Relaxed crystal structures

DyCoCd (Cmcm), relaxed in r2SCAN:
{"group": "Cmcm", "cell": {"a": 3.89, "b": 16.771, "c": 3.784}, "sites": [["Dy", "4c", 0, 0.0939, 0.25], ["Co", "4c", 0, 0.4656, 0.25], ["Cd", "4c", 0, 0.2963, 0.25]]}

MnCoAl (I4mm), relaxed in r2SCAN:
{"group": "I4mm", "cell": {"a": 2.997, "c": 8.603}, "sites": [["Mn", "2a", 0, 0, 0], ["Co", "2a", 0, 0, 0.343], ["Al", "2a", 0, 0, 0.6901]]}
